Relaxed point defects in BeZn3O4 (I-42m)

Each is one defect in a periodic cell, named by the atoms that it adds and removes. Nearby atoms may have rearranged, and its site needn't be the most stable one. Unless it was free, the lattice is the bulk crystal's, which may come from another functional.

One O vacancy (Be10O39Zn30, charge +2), relaxed in r2SCAN:
79
Lattice="-4.3747 0 8.6166 -8.7494 4.3747 0 -6.562 -6.562 -4.3083" pbc="T T T"
O -11.938 -3.139 -3.36
Zn -10.917 -4.398 -2.163
Zn -8.771 -2.155 -2.171
Zn -10.902 0.009 -2.145
Zn -6.731 -4.148 -1.935
Zn -12.904 -2.367 -1.936
O -7.801 -5.357 -0.959
O -14.121 -3.426 -0.967
O -9.701 -3.411 -0.974
O -7.791 -0.965 -0.97
O -12.146 -0.946 -0.956
O -9.693 0.978 -0.955
O -5.312 -3.406 -0.947
O -3.392 -0.956 -0.94
Be -8.773 -4.372 0.019
Zn -15.337 -2.213 0.02
Zn -6.553 -2.128 0.045
Be -13.122 -0.012 0.021
Be -8.74 0.006 -0.003
Be -4.371 0.001 0.005
Zn -10.98 2.128 0.005
Zn -6.576 2.149 -0.014
Zn -10.893 -2.193 0.054
O -14.086 -0.986 0.939
O -9.701 3.42 0.948
O -9.714 -5.32 0.966
O -12.169 -3.414 0.952
O -7.783 -3.411 0.952
O -9.708 -0.942 0.966
O -5.317 -0.95 0.982
O -12.182 0.935 0.984
O -7.785 0.947 0.963
O -3.41 0.964 0.954
Zn -10.949 -4.375 2.146
Zn -17.517 -2.185 2.143
Zn -8.733 -2.144 2.128
Zn -15.269 0.002 2.113
Zn -2.205 -0.009 2.139
Zn -8.766 2.148 2.14
Zn -13.132 -2.2 2.156
Zn -4.372 -2.187 2.173
Zn -10.948 -0.009 2.181
Zn -6.556 0.007 2.17
O -11.898 -5.619 3.348
O -9.983 1.228 3.346
O -5.604 1.25 3.345
O -11.888 3.151 3.344
O -9.959 -3.174 3.354
O -14.373 -3.139 3.353
O -11.89 -1.267 3.353
O -16.298 -1.213 3.353
O -7.518 -1.231 3.358
O -14.361 1.217 3.355
Zn -8.497 -4.123 4.107
Zn -13.151 -4.38 4.292
Be -15.321 -2.182 4.307
Be -10.922 -2.195 4.314
Be -6.516 -2.147 4.315
Zn -13.114 -0.019 4.29
Zn -8.766 0.002 4.301
Zn -4.36 0.015 4.289
Be -10.939 2.185 4.305
Be -6.57 2.168 4.324
O -11.888 1.204 5.25
O -11.887 -3.186 5.258
O -7.465 -3.089 5.324
O -14.371 -1.227 5.258
O -9.974 -1.247 5.269
O -5.573 -1.196 5.269
O -7.542 1.238 5.265
O -9.998 3.144 5.283
Zn -6.612 -0.006 6.417
Zn -13.116 2.143 6.405
Zn -8.744 -2.153 6.48
Zn -10.927 -0.004 6.455
Zn -8.768 2.189 6.47
O -9.707 0.949 7.657
O -12.181 3.415 7.658
Be -4.64 -0.268 8.351

One interstitial O atom (Be10O41Zn30, charge -2), loosely relaxed in r2SCAN:
81
Lattice="-4.3747 0 8.6166 -8.7494 4.3747 0 -6.562 -6.562 -4.3083" pbc="T T T"
O -14.1 -0.993 -3.473
O -11.888 -3.156 -3.364
Zn -6.598 -4.521 -2.214
Zn -10.903 -4.368 -2.158
Zn -13.248 -2.248 -2.223
Zn -10.988 -0.065 -2.165
Zn -8.72 -2.192 -2.142
O -7.894 -5.343 -0.993
O -14.1 -3.521 -1.013
O -5.411 -3.507 -0.979
O -12.242 -1.019 -1.009
O -3.449 -0.95 -1.014
O -9.693 0.938 -1.04
O -9.722 -3.376 -0.94
O -7.782 -0.981 -0.92
Zn -10.918 2.188 -0.258
Zn -15.506 -2.399 -0.179
Be -13.136 -4.362 -0.013
Be -8.744 -4.359 0.001
Zn -6.517 -2.213 0.014
Zn -10.973 -2.14 0
Be -13.331 -0.223 -0.005
Be -8.755 0.003 -0.002
Be -4.378 -0.005 0.023
Zn -6.594 2.206 0.004
O -14.356 -1.257 0.815
O -12.18 -3.386 0.948
O -9.694 -5.255 1.013
O -7.771 -3.397 0.975
O -5.309 -0.977 0.983
O -9.753 -0.897 0.952
O -3.399 0.933 0.962
O -7.815 0.966 0.952
O -12.717 0.44 1.236
O -9.233 3.874 1.185
O -10.988 2.194 1.539
Zn -17.423 -2.11 2.139
Zn -13.157 -2.106 2.113
Zn -8.733 -2.102 2.102
Zn -2.202 -0.208 2.105
Zn -15.142 0.024 2.068
Zn -6.546 0.033 2.147
Zn -11.008 0.164 2.135
Zn -8.966 2.156 2.099
Zn -10.931 -4.268 2.156
Zn -4.202 -2.206 2.152
O -11.835 -5.533 3.338
O -9.937 -3.058 3.319
O -16.158 -1.186 3.308
O -14.316 -3.153 3.368
O -11.902 -1.253 3.375
O -7.492 -1.209 3.351
O -5.579 1.244 3.352
O -14.351 1.265 3.386
O -9.951 1.14 3.567
O -11.952 3.182 3.613
Zn -8.568 -4.215 4.166
Be -10.746 -6.382 4.302
Zn -13.108 -4.381 4.332
Be -15.286 -2.188 4.303
Be -10.939 -2.175 4.314
Be -6.515 -2.148 4.332
Zn -13.131 -0.003 4.28
Zn -8.705 -0.048 4.388
Zn -4.38 0.075 4.38
Be -10.974 2.137 4.421
O -11.883 -3.161 5.281
O -7.459 -3.081 5.317
O -9.98 -1.27 5.329
O -14.341 -1.247 5.286
O -5.613 -1.18 5.324
O -7.484 1.24 5.311
O -11.933 1.156 5.35
O -10.014 3.078 5.37
Zn -13.087 2.246 6.449
Zn -8.803 -2.284 6.494
Zn -10.919 -0.023 6.504
Zn -6.525 0.055 6.51
Zn -8.721 2.185 6.5
O -12.109 3.481 7.62
O -9.711 0.96 7.693

One interstitial O atom (Be10O41Zn30, charge -1, atomic moments summing to 0.9 μB), relaxed in r2SCAN:
81
Lattice="-4.3747 0 8.6166 -8.7494 4.3747 0 -6.562 -6.562 -4.3083" pbc="T T T"
O -11.885 -3.15 -3.354
O -14.242 -1.128 -3.381
Zn -10.905 -4.367 -2.159
Zn -6.581 -4.428 -2.155
Zn -13.151 -2.219 -2.173
Zn -8.727 -2.177 -2.15
Zn -10.946 -0.008 -2.131
O -7.86 -5.356 -1.011
O -14.116 -3.473 -1.039
O -9.705 -3.389 -0.955
O -12.2 -0.976 -0.966
O -3.408 -0.894 -1.017
O -9.646 0.968 -1.032
O -5.36 -3.464 -0.941
O -7.772 -0.971 -0.936
Zn -10.669 2.447 -0.267
Zn -15.481 -2.361 -0.138
Be -8.74 -4.364 -0.008
Be -13.14 -4.344 -0.027
Zn -10.933 -2.156 0
Zn -6.532 -2.189 0.02
Be -13.302 -0.191 -0.008
Be -8.739 0.011 -0.008
Be -4.365 0.011 0.007
Zn -6.584 2.207 0.001
O -14.324 -1.208 0.846
O -12.175 -3.375 0.936
O -9.517 3.609 0.947
O -9.693 -5.269 0.989
O -7.767 -3.406 0.965
O -5.309 -0.96 0.974
O -9.715 -0.927 0.957
O -3.397 0.948 0.963
O -7.799 0.967 0.956
O -12.768 0.366 1.367
O -11.243 1.887 1.4
Zn -10.921 -4.273 2.141
Zn -17.446 -2.111 2.15
Zn -13.138 -2.121 2.129
Zn -8.719 -2.141 2.139
Zn -2.228 -0.154 2.122
Zn -15.21 0.014 2.117
Zn -8.901 2.133 2.112
Zn -4.306 -2.179 2.184
Zn -6.548 0.027 2.153
Zn -10.947 0.055 2.175
O -11.843 -5.528 3.325
O -16.209 -1.193 3.35
O -5.589 1.255 3.346
O -14.319 -3.133 3.372
O -9.929 -3.105 3.352
O -11.876 -1.27 3.391
O -7.499 -1.203 3.361
O -14.372 1.26 3.401
O -9.92 1.191 3.508
O -11.909 3.198 3.525
Be -10.82 -6.442 4.285
Zn -13.106 -4.37 4.328
Zn -8.656 -4.303 4.279
Be -15.291 -2.179 4.319
Be -10.917 -2.191 4.335
Be -6.543 -2.16 4.34
Zn -13.128 -0.011 4.273
Zn -8.713 -0.034 4.385
Zn -4.372 0.071 4.35
Be -10.944 2.152 4.384
O -11.878 -3.158 5.292
O -7.491 -3.105 5.319
O -9.959 -1.263 5.326
O -14.349 -1.227 5.294
O -5.601 -1.18 5.302
O -11.901 1.169 5.291
O -7.505 1.28 5.28
O -10.014 3.102 5.356
Zn -6.525 0.095 6.449
Zn -13.056 2.232 6.408
Zn -8.75 -2.227 6.529
Zn -10.917 -0.013 6.484
Zn -8.728 2.206 6.506
O -12.12 3.468 7.622
O -9.712 0.972 7.681

One interstitial Zn atom (Be10O40Zn31, charge +2), loosely relaxed in r2SCAN:
81
Lattice="-4.3747 0 8.6166 -8.7494 4.3747 0 -6.562 -6.562 -4.3083" pbc="T T T"
O -11.875 -3.169 -3.324
O -14.256 -1.176 -3.344
Zn -10.935 -0.102 -2.393
Zn -10.912 -4.404 -2.163
Zn -6.53 -4.409 -2.13
Zn -13.063 -2.161 -2.14
Zn -8.717 -2.235 -2.14
O -9.537 0.806 -1.153
O -3.567 -0.837 -1.133
O -14.043 -3.388 -0.993
O -7.739 -5.286 -0.872
O -5.307 -3.456 -0.915
O -9.7 -3.445 -0.949
O -7.716 -1.054 -0.944
O -12.079 -0.886 -0.91
Be -13.116 -4.354 -0.037
Zn -15.314 -2.256 0.008
Zn -10.921 -2.26 0.022
Zn -6.529 -2.251 0.048
Zn -2.199 -0.987 0.021
Be -8.594 -0.081 -0.036
Be -4.519 0.05 -0.026
Zn -10.914 0.812 0.012
Zn -6.589 2.224 0.027
Be -8.74 -4.358 0.058
Be -13.241 -0.086 0.064
O -9.761 -0.883 0.943
O -7.786 0.937 0.948
O -3.37 0.857 0.946
O -9.715 -5.338 0.984
O -12.163 -3.443 0.967
O -7.808 -3.401 1.016
O -14.132 -1.04 0.981
O -5.332 -0.963 0.958
O -9.556 3.548 1.143
O -12.301 0.817 1.162
Zn -10.96 -4.41 2.174
Zn -17.477 -2.182 2.155
Zn -13.152 -2.248 2.165
Zn -8.779 -2.169 2.164
Zn -4.411 -2.138 2.21
Zn -15.311 -0.016 2.17
Zn -6.561 -0.008 2.165
Zn -8.699 2.125 2.198
Zn -10.935 -0.105 2.408
Zn -2.193 0.088 2.377
O -14.368 -3.224 3.341
O -10.001 -3.162 3.331
O -7.533 -1.229 3.342
O -5.593 1.222 3.335
O -11.941 -5.693 3.377
O -16.248 -1.259 3.359
O -11.954 -1.33 3.411
O -14.365 1.215 3.361
O -9.965 1.227 3.371
O -11.903 3.138 3.376
Zn -8.722 -4.354 4.237
Zn -13.123 -4.367 4.32
Be -15.298 -2.254 4.288
Be -10.953 -2.253 4.34
Be -6.568 -2.189 4.291
Be -19.551 -2.124 4.346
Zn -13.137 -0.015 4.305
Zn -8.757 -0.036 4.333
Zn -4.373 0.02 4.318
Be -10.943 2.171 4.331
O -14.296 -1.334 5.222
O -5.6 -1.233 5.249
O -7.568 1.282 5.198
O -11.878 -3.218 5.296
O -7.522 -3.142 5.252
O -9.993 -1.263 5.264
O -11.896 1.197 5.252
O -10.004 3.133 5.268
Zn -6.554 0.088 6.263
Zn -8.791 -2.266 6.439
Zn -13.075 2.239 6.416
Zn -10.948 -0.026 6.45
Zn -8.794 2.163 6.453
O -9.792 0.998 7.666
O -12.168 3.434 7.67

One interstitial Zn atom (Be10O40Zn31, charge +1, atomic moments summing to 0.7 μB), loosely relaxed in r2SCAN:
81
Lattice="-4.3747 0 8.6166 -8.7494 4.3747 0 -6.562 -6.562 -4.3083" pbc="T T T"
O -14.239 -1.143 -3.357
O -11.89 -3.158 -3.329
Zn -10.942 -0.106 -2.373
Zn -10.919 -4.377 -2.157
Zn -6.528 -4.408 -2.124
Zn -13.093 -2.163 -2.144
Zn -8.713 -2.217 -2.141
O -9.499 0.693 -1.198
O -14.057 -3.412 -1.009
O -7.753 -5.285 -0.879
O -5.289 -3.47 -0.912
O -9.695 -3.432 -0.947
O -7.68 -1.083 -0.931
O -12.092 -0.915 -0.92
Be -13.122 -4.354 -0.043
Zn -15.347 -2.288 -0.023
Zn -10.922 -2.248 0.02
Zn -2.191 -1.148 0.015
Be -8.592 -0.108 -0.042
Be -4.506 0.084 -0.022
Zn -10.919 0.885 0.015
Zn -6.618 2.233 0.04
Be -8.737 -4.355 0.053
Zn -6.494 -2.261 0.057
Be -13.244 -0.129 0.067
O -9.749 -0.902 0.946
O -9.713 -5.332 0.98
O -12.168 -3.436 0.958
O -7.796 -3.405 1.015
O -14.172 -1.086 0.959
O -5.312 -0.955 0.966
O -7.801 0.927 0.951
O -3.392 0.906 0.958
O -12.347 0.682 1.215
O -9.536 3.663 1.174
Zn -10.949 -4.382 2.164
Zn -17.491 -2.187 2.156
Zn -13.153 -2.24 2.164
Zn -8.761 -2.163 2.159
Zn -4.373 -2.18 2.176
Zn -15.298 -0.025 2.166
Zn -6.555 -0.004 2.16
Zn -8.756 2.149 2.152
Zn -2.213 0.094 2.343
Zn -10.926 -0.116 2.397
O -14.372 -3.224 3.336
O -9.987 -3.146 3.33
O -16.25 -1.261 3.35
O -7.524 -1.223 3.346
O -5.588 1.226 3.337
O -11.921 -5.645 3.364
O -11.949 -1.339 3.423
O -14.367 1.22 3.358
O -9.964 1.221 3.375
O -11.904 3.135 3.37
Zn -8.702 -4.337 4.235
Zn -13.122 -4.369 4.321
Be -15.304 -2.255 4.282
Be -6.559 -2.184 4.296
Be -19.564 -2.086 4.347
Zn -13.139 -0.013 4.303
Zn -8.749 -0.031 4.343
Zn -4.368 0.013 4.314
Be -10.952 2.164 4.328
Be -10.942 -2.25 4.351
O -14.305 -1.337 5.213
O -7.557 1.286 5.201
O -11.875 -3.215 5.302
O -7.516 -3.131 5.259
O -9.98 -1.269 5.277
O -5.592 -1.227 5.254
O -11.9 1.197 5.256
O -10.018 3.12 5.275
Zn -6.537 0.096 6.292
Zn -13.105 2.21 6.449
Zn -8.745 -2.229 6.489
Zn -10.944 -0.025 6.456
Zn -8.797 2.148 6.457
O -7.96 -0.719 7.459
O -9.821 1.024 7.683
O -12.187 3.447 7.674

O in place of one Zn atom (Be10O41Zn29, charge +2), loosely relaxed in r2SCAN:
80
Lattice="-4.3747 0 8.6166 -8.7494 4.3747 0 -6.562 -6.562 -4.3083" pbc="T T T"
O -14.264 -1.308 -3.456
O -11.889 -3.156 -3.34
Zn -10.922 -4.37 -2.155
Zn -13.142 -2.193 -2.172
Zn -8.73 -2.202 -2.188
Zn -10.924 -0.018 -2.141
O -6.486 -4.26 -1.84
O -5.678 -3.564 -1.106
O -14.061 -3.436 -0.973
O -9.671 -3.419 -0.967
O -12.171 -0.983 -0.952
O -3.453 -1.017 -0.969
O -7.823 -0.933 -0.999
O -9.723 0.973 -0.954
O -7.726 -5.32 -0.881
Be -8.751 -4.314 0.041
Zn -15.271 -2.258 0.005
Zn -10.903 -2.228 -0.001
Be -8.763 0.021 -0.008
Be -4.387 -0.013 -0.013
Zn -10.939 2.183 0.013
Zn -6.55 2.187 -0.003
Zn -6.705 -2.056 0.101
Be -12.976 -0.219 0.162
O -9.669 -5.329 0.946
O -5.344 -0.981 0.949
O -12.211 0.935 0.935
O -12.145 -3.42 0.966
O -7.775 -3.395 0.987
O -14.075 -1.001 0.979
O -9.717 -0.955 0.951
O -7.778 0.949 0.95
O -3.412 0.942 0.95
O -9.72 3.424 0.959
Zn -10.916 0.012 2.149
Zn -2.151 0.048 2.148
Zn -8.733 2.189 2.125
Zn -10.921 -4.392 2.158
Zn -17.488 -2.2 2.153
Zn -13.106 -2.237 2.192
Zn -8.761 -2.152 2.177
Zn -4.364 -2.174 2.17
Zn -15.3 -0.008 2.176
Zn -6.546 0.031 2.178
O -11.905 -5.615 3.334
O -9.966 -3.147 3.335
O -16.264 -1.241 3.339
O -11.895 -1.215 3.332
O -14.342 1.234 3.341
O -9.977 1.241 3.326
O -11.867 3.185 3.324
O -14.352 -3.161 3.363
O -7.514 -1.217 3.356
O -5.571 1.231 3.359
Zn -13.115 -4.399 4.319
Zn -8.758 -4.39 4.289
Be -15.313 -2.192 4.324
Be -10.912 -2.182 4.271
Be -6.549 -2.189 4.298
Zn -13.132 -0.001 4.312
Zn -8.74 0.04 4.287
Zn -4.363 -0.002 4.32
Be -10.933 2.197 4.29
Be -6.544 2.177 4.312
O -11.968 -3.081 5.145
O -9.993 -1.22 5.248
O -11.901 1.248 5.247
O -7.526 -3.181 5.264
O -14.357 -1.223 5.269
O -5.604 -1.232 5.267
O -7.517 1.23 5.276
O -9.966 3.145 5.265
Zn -8.699 -2.108 6.331
Zn -10.951 0.022 6.442
Zn -6.568 -0.008 6.464
Zn -13.136 2.177 6.453
Zn -8.746 2.178 6.473
O -9.712 0.946 7.648
O -12.164 3.408 7.644
Be -4.401 -0.013 8.593

O in place of one Zn atom (Be10O41Zn29, charge -2), loosely relaxed in r2SCAN:
80
Lattice="-4.3747 0 8.6166 -8.7494 4.3747 0 -6.562 -6.562 -4.3083" pbc="T T T"
O -11.893 -3.139 -3.338
O -14.33 -1.202 -3.332
Zn -10.902 0.044 -2.156
Zn -10.93 -4.369 -2.148
Zn -6.54 -4.42 -2.067
Zn -13.156 -2.176 -2.085
Zn -8.735 -2.2 -2.135
O -7.972 -5.141 -1.089
O -13.886 -3.589 -1.087
O -5.312 -3.359 -0.96
O -12.15 -0.889 -0.98
O -7.785 -0.941 -0.96
O -3.395 -0.93 -0.972
O -9.671 0.997 -0.97
O -9.801 -3.319 -0.935
Be -8.795 -4.328 -0.041
Zn -6.579 -2.186 -0.003
Zn -11.008 -2.134 0.025
Be -8.74 0.024 0.004
Be -4.365 0.015 0.005
Be -13.086 0.067 0.012
Zn -6.551 2.208 0.005
Zn -10.868 2.259 -0.012
O -15.857 -2.752 0.938
O -5.347 -0.952 0.945
O -12.081 1.062 0.919
O -9.714 -5.312 0.971
O -12.161 -3.44 0.972
O -7.828 -3.382 0.953
O -9.71 -0.935 0.957
O -13.908 -0.772 1.043
O -3.412 0.936 0.978
O -7.795 0.974 0.955
O -9.671 3.448 0.979
Zn -15.347 -0.088 2.04
Zn -13.252 -2.216 2.053
Zn -4.423 -2.219 2.117
Zn -17.416 -2.084 2.147
Zn -10.993 -0.018 2.125
Zn -6.55 0.051 2.147
Zn -10.933 -4.356 2.17
Zn -8.749 -2.156 2.154
Zn -2.13 -0.006 2.237
Zn -8.739 2.247 2.229
O -11.9 -1.281 3.303
O -7.511 -1.201 3.34
O -14.407 1.225 3.31
O -10.004 1.192 3.317
O -11.906 3.078 3.317
O -11.883 -5.593 3.363
O -14.304 -3.151 3.431
O -9.953 -3.135 3.358
O -16.24 -1.178 3.422
O -5.5 1.14 3.372
Zn -13.22 -0.101 4.184
Be -11.064 2.027 4.238
Zn -8.735 -4.348 4.348
Be -19.651 -2.166 4.323
Be -10.945 -2.181 4.304
Be -6.549 -2.18 4.292
Zn -8.749 0.022 4.293
Zn -4.296 -0.045 4.326
Be -6.511 2.151 4.268
Zn -13.088 -4.385 4.392
Be -15.306 -2.194 4.352
O -12.03 1.076 5.195
O -11.855 -3.126 5.293
O -7.509 -3.103 5.282
O -14.359 -1.237 5.308
O -9.975 -1.199 5.257
O -5.573 -1.241 5.274
O -7.495 1.2 5.256
O -10.378 2.716 5.508
Zn -13.047 2.198 6.447
Zn -8.75 -2.147 6.462
Zn -10.937 0.035 6.457
Zn -6.522 0.004 6.455
Zn -8.642 2.219 6.466
O -9.69 0.966 7.656
O -12.141 3.457 7.651

O in place of one Zn atom (Be10O41Zn29, charge -4), loosely relaxed in r2SCAN:
80
Lattice="-4.3747 0 8.6166 -8.7494 4.3747 0 -6.562 -6.562 -4.3083" pbc="T T T"
O -14.296 -1.203 -3.484
O -11.877 -3.132 -3.33
Zn -10.972 -0.084 -2.189
Zn -10.912 -4.39 -2.084
Zn -8.747 -2.393 -2.106
Zn -13.389 -2.261 -1.955
Zn -6.518 -4.679 -1.928
O -8.361 -4.685 -1.355
O -15.294 -2.194 -1.224
O -7.846 -0.995 -0.989
O -3.478 -0.98 -0.996
O -12.284 -0.878 -0.982
O -9.756 0.903 -1.009
O -5.388 -3.373 -0.925
O -10.021 -3.148 -0.8
Zn -10.921 2.211 -0.051
Be -8.938 -4.169 -0.016
Zn -6.591 -2.128 0.017
Be -8.784 0.002 -0.007
Be -4.392 0.009 0.026
Zn -11.173 -2.007 0.14
Be -13.159 0.077 0.051
Zn -6.571 2.22 0.087
O -9.722 3.409 0.812
O -7.846 0.947 0.889
O -9.628 -5.279 1.042
O -12.217 -3.455 1.011
O -7.849 -3.322 0.97
O -9.764 -0.889 1.001
O -5.387 -0.92 0.998
O -3.43 0.904 0.965
O -12.135 1.073 0.952
O -13.933 -0.777 1.113
Zn -17.36 -2.206 2.126
Zn -13.253 -2.213 2.127
Zn -15.345 0.017 2.066
Zn -10.922 -4.339 2.176
Zn -8.738 -2.063 2.169
Zn -4.384 -2.106 2.173
Zn -10.983 0.084 2.187
Zn -6.558 0.253 2.21
Zn -1.903 0.031 2.368
Zn -8.779 2.472 2.356
O -6.955 2.447 2.947
O -11.89 -5.587 3.314
O -9.936 -3.089 3.322
O -16.197 -1.213 3.342
O -11.896 -1.243 3.305
O -14.364 1.252 3.343
O -14.333 -3.206 3.395
O -7.464 -1.169 3.357
O -9.939 1.206 3.375
O -11.791 3.072 3.354
O -5.263 0.966 3.528
Be -10.906 -6.555 4.257
Zn -8.728 -4.371 4.266
Be -15.303 -2.233 4.342
Be -10.943 -2.182 4.297
Be -6.531 -2.172 4.317
Zn -13.182 -0.07 4.255
Zn -8.713 0.02 4.32
Be -6.362 1.985 4.299
Be -10.906 2.108 4.365
Zn -13.081 -4.427 4.453
Zn -4.129 -0.167 4.485
O -11.832 -3.13 5.233
O -11.962 1.108 5.236
O -7.521 -3.141 5.258
O -14.327 -1.283 5.285
O -5.565 -1.298 5.342
O -9.971 -1.201 5.254
O -7.454 1.166 5.295
O -10.102 2.924 5.432
Zn -8.807 -2.232 6.443
Zn -6.537 -0.051 6.506
Zn -10.952 -0.01 6.491
Zn -13.059 2.112 6.511
Zn -8.706 2.167 6.456
O -12.136 3.419 7.604
O -9.73 0.943 7.674

O in place of one Zn atom (Be10O41Zn29, charge +1, atomic moments summing to 0.9 μB), loosely relaxed in r2SCAN:
80
Lattice="-4.3747 0 8.6166 -8.7494 4.3747 0 -6.562 -6.562 -4.3083" pbc="T T T"
O -14.278 -1.301 -3.451
O -11.894 -3.15 -3.339
Zn -10.928 -4.372 -2.159
Zn -13.142 -2.183 -2.162
Zn -8.729 -2.223 -2.175
Zn -10.926 -0.014 -2.149
O -6.367 -4.205 -1.797
O -5.504 -3.473 -1.053
O -14.062 -3.435 -0.977
O -9.686 -3.425 -0.96
O -12.167 -0.978 -0.953
O -3.454 -1.005 -0.975
O -7.82 -0.945 -0.994
O -9.719 0.967 -0.961
O -7.808 -5.392 -0.842
Be -8.764 -4.33 0.046
Zn -15.258 -2.24 0.007
Zn -10.915 -2.219 0.003
Be -8.761 0.012 -0.012
Be -4.393 -0.015 -0.009
Zn -10.944 2.184 -0.009
Zn -6.551 2.189 -0.003
Zn -6.674 -2.096 0.067
Be -13.021 -0.161 0.111
O -9.717 -0.952 0.949
O -5.348 -0.984 0.949
O -7.78 0.947 0.95
O -12.209 0.952 0.927
O -9.722 3.414 0.947
O -9.693 -5.331 0.965
O -12.157 -3.422 0.962
O -7.783 -3.404 0.979
O -14.068 -0.986 0.976
O -3.421 0.934 0.958
Zn -10.929 0.024 2.145
Zn -2.155 0.03 2.137
Zn -8.733 2.191 2.122
Zn -10.939 -4.386 2.163
Zn -17.482 -2.193 2.158
Zn -13.112 -2.23 2.195
Zn -8.761 -2.159 2.165
Zn -4.366 -2.176 2.168
Zn -15.299 -0.005 2.168
Zn -6.548 0.021 2.172
O -11.91 -5.633 3.324
O -9.973 -3.141 3.333
O -16.258 -1.231 3.345
O -11.891 -1.207 3.325
O -14.345 1.232 3.344
O -9.976 1.249 3.322
O -11.874 3.176 3.328
O -14.346 -3.173 3.37
O -7.519 -1.221 3.351
O -5.579 1.227 3.354
Zn -13.108 -4.421 4.32
Zn -8.758 -4.373 4.292
Be -15.308 -2.195 4.317
Be -10.922 -2.174 4.27
Be -6.553 -2.188 4.298
Zn -13.132 -0.007 4.31
Zn -8.752 0.03 4.282
Zn -4.363 -0.003 4.317
Be -10.927 2.199 4.297
Be -6.548 2.176 4.308
O -11.952 -3.085 5.157
O -9.995 -1.211 5.243
O -11.899 1.242 5.244
O -7.525 -3.167 5.269
O -14.35 -1.235 5.276
O -5.603 -1.235 5.26
O -7.524 1.225 5.267
O -9.963 3.143 5.268
Zn -8.732 -2.132 6.354
Zn -10.955 0.018 6.446
Zn -6.582 -0.023 6.447
Zn -13.129 2.18 6.452
Zn -8.746 2.178 6.475
O -12.161 3.404 7.643
O -9.716 0.944 7.652
Be -4.398 -0.019 8.589

O in place of one Zn atom (Be10O41Zn29, charge -1, atomic moments summing to 0.9 μB), loosely relaxed in r2SCAN:
80
Lattice="-4.3747 0 8.6166 -8.7494 4.3747 0 -6.562 -6.562 -4.3083" pbc="T T T"
Be -15.289 -2.171 -4.279
O -11.891 -3.135 -3.34
O -14.319 -1.212 -3.338
Zn -10.911 0.006 -2.151
Zn -10.935 -4.37 -2.137
Zn -6.536 -4.417 -2.081
Zn -13.145 -2.172 -2.081
Zn -8.749 -2.212 -2.133
O -7.956 -5.146 -1.063
O -13.889 -3.576 -1.062
O -5.317 -3.373 -0.953
O -12.152 -0.904 -0.962
O -3.411 -0.922 -0.967
O -9.696 0.973 -0.955
O -9.796 -3.336 -0.922
O -7.806 -0.955 -0.948
Be -8.791 -4.323 -0.013
Zn -6.58 -2.193 -0.001
Zn -11 -2.142 0.042
Be -8.757 0.013 0.024
Be -4.378 0.01 0.016
Be -13.084 0.064 0.03
Zn -10.878 2.264 -0.006
O -15.863 -2.757 0.121
Zn -6.576 2.192 0.068
O -12.081 1.071 0.931
O -9.702 -5.335 0.982
O -12.157 -3.445 0.989
O -7.826 -3.384 0.971
O -9.72 -0.943 0.977
O -5.357 -0.948 0.953
O -3.421 0.948 0.975
O -7.814 0.965 0.985
O -9.674 3.449 0.991
O -13.893 -0.769 1.074
Zn -13.186 -2.185 2.083
Zn -4.419 -2.209 2.124
Zn -15.313 -0.041 2.06
Zn -10.992 -0.009 2.135
Zn -10.93 -4.36 2.179
Zn -8.757 -2.159 2.167
Zn -17.507 -2.111 2.211
Zn -6.561 0.036 2.169
Zn -2.143 -0.004 2.239
Zn -8.76 2.247 2.254
O -11.889 -1.258 3.347
O -14.381 1.233 3.344
O -11.912 3.09 3.341
O -11.881 -5.6 3.368
O -14.335 -3.153 3.363
O -9.958 -3.143 3.367
O -16.243 -1.218 3.352
O -7.515 -1.214 3.359
O -10.004 1.187 3.355
O -5.519 1.151 3.385
Zn -13.169 -0.048 4.233
Be -11.043 2.057 4.242
Zn -8.723 -4.359 4.326
Be -15.306 -2.197 4.326
Be -10.939 -2.191 4.322
Be -6.554 -2.186 4.308
Zn -8.751 -0.007 4.312
Zn -4.325 -0.044 4.334
Be -6.508 2.151 4.298
Zn -13.101 -4.383 4.375
O -11.874 -3.144 5.294
O -7.506 -3.134 5.282
O -14.347 -1.239 5.277
O -9.974 -1.221 5.281
O -5.592 -1.237 5.291
O -11.943 1.168 5.261
O -7.52 1.218 5.272
O -10.107 3.004 5.316
Zn -8.733 -2.17 6.471
Zn -10.952 -0.018 6.475
Zn -6.534 0.009 6.468
Zn -8.669 2.146 6.522
Zn -13.113 2.175 6.47
O -9.732 0.975 7.657
O -12.149 3.416 7.656
